Relaxed structures: I4/mmm CaO2(001) on I4/mcm KInTe2(211)

8 cells of CaO2(001) on 1 of KInTe2(211), with [120] along [1-1-1]; the film is strained by −2.8% and −4.1% in the plane and +3.5% along its normal. The learned potential PET-MAD placed the film on the substrate, for up to three pairs of terminations. DFT then relaxed up to 6 Å on each side of the interface, with the rest of the substrate held and the rest of the film rigid, and the same atoms of each slab alone.

The interface (48 Ca, 14 In, 14 K, 96 O and 28 Te atoms), relaxed in r2SCAN+rVV10:
200
Lattice="7.1144 0 0 -1.4415 11.2276 0 0 0 57.6" pbc="T T F"
K 5.352 10.792 7.275
Te 2.963 4.546 7.439
In 5.613 5.2 7.846
Te -0.33 7.585 7.83
Te 1.68 11.004 7.865
Te 6.735 2.767 8.605
In 3.936 2.298 8.823
K 3.248 7.966 8.887
In 0.706 10.856 10.542
K 1.35 5.335 10.562
Te 5.024 10.507 10.827
Te 4.937 5.758 11.301
Te 3.04 2.124 11.493
Te 1.574 8.619 12.008
K 6.618 2.618 12.258
In 5.898 8.231 12.258
In 4.007 5.592 13.964
K 3.286 11.206 13.964
Te 1.216 5.205 14.215
Te 1.17 0.464 14.716
Te 4.952 8.081 14.92
Te 4.907 3.34 15.42
In 2.116 2.953 15.671
K 1.395 8.567 15.671
In 0.225 0.314 17.377
K -0.496 5.928 17.377
Te 3.107 11.154 17.628
Te 3.061 6.413 18.128
Te 1.17 2.803 18.332
Te -0.317 9.289 18.833
K 4.727 3.288 19.084
In 4.007 8.902 19.084
K 2.837 0.649 20.79
In 2.116 6.263 20.79
Te -0.675 5.876 21.04
Te 6.394 1.135 21.541
Te 3.061 8.752 21.745
Te 3.015 4.011 22.246
In 0.225 3.623 22.496
K -0.496 9.237 22.496
In 5.448 0.984 24.203
K 4.727 6.598 24.203
Te 2.657 0.597 24.453
Te 1.176 7.1 24.941
Te 6.409 3.458 25.153
Te 4.879 9.933 25.66
K 2.88 3.887 25.861
In 2.088 9.586 25.931
K 0.973 1.244 27.628
In 0.241 6.954 27.596
Te 4.57 6.498 27.932
Te 4.552 1.641 28.585
Te 1.125 9.425 28.598
In 5.633 4.07 28.751
Te 1.222 4.645 28.884
K 4.571 9.668 29.308
O 5.275 4.021 31.4
O 1.081 2.582 31.547
O 2.499 5.45 31.633
O -0.387 6.902 31.591
O 3.908 8.314 31.609
O 5.322 10.968 31.587
O 3.889 1.17 31.697
O 1.044 9.659 31.739
Ca 6.024 1.912 32.155
Ca 0.371 4.737 32.191
Ca 4.62 6.149 32.299
Ca 3.19 3.323 32.368
Ca 1.767 7.543 32.351
Ca 1.774 0.527 32.486
Ca -1.067 8.933 32.629
Ca 3.155 10.359 32.644
O 5.368 4.041 32.922
O 1.014 2.652 33.056
O 2.517 5.44 33.148
O -0.341 6.782 33.098
O 3.895 8.21 33.114
O 5.299 11.095 33.09
O 3.904 1.269 33.217
O 1.044 9.629 33.253
O 1.755 0.515 35.073
O 6.047 1.926 35.07
O 3.202 3.332 35.067
O 0.317 4.726 35.066
O 4.622 6.139 35.068
O 1.761 7.559 35.072
O -1.114 8.951 35.078
O 3.209 10.328 35.08
Ca 2.47 5.434 35.715
Ca 3.909 1.233 35.758
Ca 1.054 2.636 35.795
Ca -0.368 6.826 35.807
Ca 1.045 9.644 35.82
Ca 5.324 4.028 35.883
Ca 3.888 8.223 35.886
Ca 5.312 11.064 35.889
O 1.772 0.521 36.572
O 6.038 1.925 36.572
O 3.19 3.328 36.572
O 0.342 4.732 36.572
O 4.608 6.135 36.572
O 1.76 7.539 36.572
O -1.088 8.942 36.572
O 3.178 10.346 36.572
O 3.903 1.224 38.489
O 1.055 2.627 38.489
O 5.321 4.031 38.489
O 2.473 5.434 38.489
O -0.375 6.838 38.489
O 3.891 8.241 38.489
O 1.043 9.645 38.489
O 5.31 11.048 38.489
Ca 1.771 0.523 39.246
Ca 6.038 1.927 39.246
Ca 3.19 3.33 39.246
Ca 0.342 4.734 39.246
Ca 4.608 6.137 39.246
Ca 1.76 7.54 39.246
Ca -1.088 8.944 39.246
Ca 3.178 10.347 39.246
O 3.905 1.223 40.005
O 1.057 2.627 40.005
O 5.323 4.03 40.005
O 2.475 5.434 40.005
O -0.373 6.837 40.005
O 3.893 8.24 40.005
O 1.045 9.644 40.005
O 5.311 11.047 40.005
O 1.77 0.522 41.922
O 6.036 1.926 41.922
O 3.188 3.329 41.922
O 0.34 4.732 41.922
O 4.606 6.136 41.922
O 1.758 7.539 41.922
O -1.09 8.943 41.922
O 3.176 10.346 41.922
Ca 3.905 1.225 42.679
Ca 1.057 2.628 42.679
Ca 5.323 4.032 42.679
Ca 2.475 5.435 42.679
Ca -0.373 6.839 42.679
Ca 3.893 8.242 42.679
Ca 1.045 9.646 42.679
Ca 5.311 11.049 42.679
O 1.772 0.521 43.439
O 6.038 1.925 43.439
O 3.19 3.328 43.439
O 0.342 4.732 43.439
O 4.608 6.135 43.439
O 1.76 7.539 43.439
O -1.088 8.942 43.439
O 3.178 10.346 43.439
O 3.903 1.224 45.356
O 1.055 2.627 45.356
O 5.321 4.031 45.356
O 2.473 5.434 45.356
O -0.375 6.838 45.356
O 3.891 8.241 45.356
O 1.043 9.645 45.356
O 5.31 11.048 45.356
Ca 1.769 0.524 46.097
Ca 6.036 1.928 46.097
Ca 3.187 3.331 46.097
Ca 0.339 4.735 46.097
Ca 4.606 6.138 46.097
Ca 1.758 7.541 46.097
Ca -1.091 8.945 46.097
Ca 3.176 10.348 46.097
O 3.903 1.227 46.865
O 1.055 2.63 46.865
O 5.321 4.034 46.865
O 2.473 5.437 46.865
O -0.375 6.841 46.865
O 3.891 8.244 46.865
O 1.043 9.648 46.865
O 5.31 11.051 46.865
O 1.771 0.515 48.814
O 6.038 1.918 48.814
O 3.189 3.322 48.814
O 0.341 4.725 48.814
O 4.608 6.128 48.814
O 1.76 7.532 48.814
O -1.089 8.935 48.814
O 3.178 10.339 48.814
Ca 3.906 1.218 49.518
Ca 1.058 2.622 49.518
Ca 5.324 4.025 49.518
Ca 2.476 5.429 49.518
Ca -0.372 6.832 49.518
Ca 3.895 8.236 49.518
Ca 1.047 9.639 49.518
Ca 5.313 11.042 49.518
O 1.775 0.514 50.332
O 6.041 1.918 50.332
O 3.193 3.321 50.332
O 0.345 4.725 50.332
O 4.611 6.128 50.332
O 1.763 7.532 50.332
O -1.085 8.935 50.332
O 3.181 10.338 50.332

The strained slab of I4/mmm CaO2(001) alone (48 Ca and 96 O atoms), relaxed in r2SCAN+rVV10:
144
Lattice="7.1144 0 0 -1.4415 11.2276 0 0 0 32" pbc="T T F"
O 3.905 1.214 6.663
O 1.056 2.618 6.662
O 5.323 4.021 6.662
O 2.475 5.425 6.662
O -0.374 6.829 6.663
O 3.893 8.232 6.663
O 1.045 9.635 6.663
O 5.311 11.038 6.664
Ca 1.771 0.513 7.464
Ca 6.037 1.916 7.464
Ca 3.189 3.32 7.463
Ca 0.341 4.723 7.463
Ca 4.608 6.127 7.464
Ca 1.76 7.53 7.463
Ca -1.089 8.934 7.465
Ca 3.178 10.337 7.465
O 3.904 1.215 8.174
O 1.056 2.618 8.174
O 5.322 4.021 8.173
O 2.474 5.425 8.173
O -0.373 6.828 8.174
O 3.893 8.231 8.174
O 1.044 9.635 8.174
O 5.311 11.039 8.175
O 1.769 0.52 10.108
O 6.035 1.923 10.108
O 3.187 3.326 10.108
O 0.339 4.73 10.107
O 4.605 6.133 10.108
O 1.757 7.537 10.108
O -1.091 8.94 10.107
O 3.175 10.344 10.107
Ca 3.902 1.221 10.849
Ca 1.054 2.624 10.85
Ca 5.32 4.028 10.85
Ca 2.472 5.431 10.848
Ca -0.376 6.835 10.848
Ca 3.891 8.238 10.85
Ca 1.042 9.642 10.85
Ca 5.309 11.045 10.847
O 1.769 0.519 11.609
O 6.035 1.922 11.609
O 3.187 3.326 11.609
O 0.339 4.729 11.609
O 4.606 6.133 11.609
O 1.757 7.536 11.609
O -1.091 8.94 11.609
O 3.176 10.343 11.609
O 3.901 1.221 13.527
O 1.052 2.625 13.527
O 5.319 4.028 13.527
O 2.471 5.432 13.527
O -0.377 6.835 13.527
O 3.889 8.239 13.527
O 1.041 9.642 13.527
O 5.307 11.045 13.527
Ca 1.769 0.521 14.283
Ca 6.035 1.924 14.283
Ca 3.187 3.328 14.283
Ca 0.339 4.731 14.283
Ca 4.605 6.135 14.283
Ca 1.757 7.538 14.283
Ca -1.091 8.941 14.283
Ca 3.176 10.345 14.283
O 3.902 1.221 15.043
O 1.054 2.624 15.043
O 5.321 4.028 15.043
O 2.472 5.431 15.043
O -0.376 6.834 15.043
O 3.891 8.238 15.043
O 1.043 9.641 15.043
O 5.309 11.045 15.043
O 1.767 0.52 16.96
O 6.034 1.923 16.96
O 3.186 3.326 16.96
O 0.338 4.73 16.96
O 4.604 6.133 16.96
O 1.756 7.537 16.96
O -1.092 8.94 16.96
O 3.174 10.344 16.96
Ca 3.902 1.222 17.716
Ca 1.054 2.626 17.716
Ca 5.32 4.029 17.716
Ca 2.472 5.433 17.716
Ca -0.376 6.836 17.716
Ca 3.89 8.24 17.716
Ca 1.042 9.643 17.716
Ca 5.309 11.046 17.716
O 1.769 0.519 18.476
O 6.035 1.922 18.476
O 3.187 3.326 18.476
O 0.339 4.729 18.476
O 4.606 6.133 18.476
O 1.757 7.536 18.476
O -1.091 8.94 18.476
O 3.176 10.343 18.476
O 3.901 1.221 20.393
O 1.052 2.625 20.393
O 5.319 4.028 20.393
O 2.471 5.432 20.393
O -0.377 6.835 20.393
O 3.889 8.239 20.393
O 1.041 9.642 20.393
O 5.307 11.045 20.393
Ca 1.767 0.522 21.134
Ca 6.033 1.925 21.134
Ca 3.185 3.329 21.134
Ca 0.337 4.732 21.134
Ca 4.603 6.136 21.134
Ca 1.755 7.539 21.134
Ca -1.093 8.942 21.134
Ca 3.173 10.346 21.134
O 3.9 1.224 21.902
O 1.052 2.628 21.902
O 5.319 4.031 21.902
O 2.47 5.435 21.902
O -0.378 6.838 21.902
O 3.889 8.242 21.902
O 1.041 9.645 21.902
O 5.307 11.049 21.902
O 1.769 0.512 23.851
O 6.035 1.916 23.851
O 3.187 3.319 23.851
O 0.339 4.722 23.851
O 4.605 6.126 23.851
O 1.757 7.529 23.851
O -1.091 8.933 23.851
O 3.175 10.336 23.851
Ca 3.904 1.216 24.555
Ca 1.055 2.619 24.555
Ca 5.322 4.023 24.555
Ca 2.474 5.426 24.555
Ca -0.374 6.83 24.555
Ca 3.892 8.233 24.555
Ca 1.044 9.637 24.555
Ca 5.31 11.04 24.555
O 1.772 0.512 25.369
O 6.038 1.915 25.369
O 3.19 3.319 25.369
O 0.342 4.722 25.369
O 4.608 6.126 25.369
O 1.76 7.529 25.369
O -1.088 8.933 25.369
O 3.179 10.336 25.369
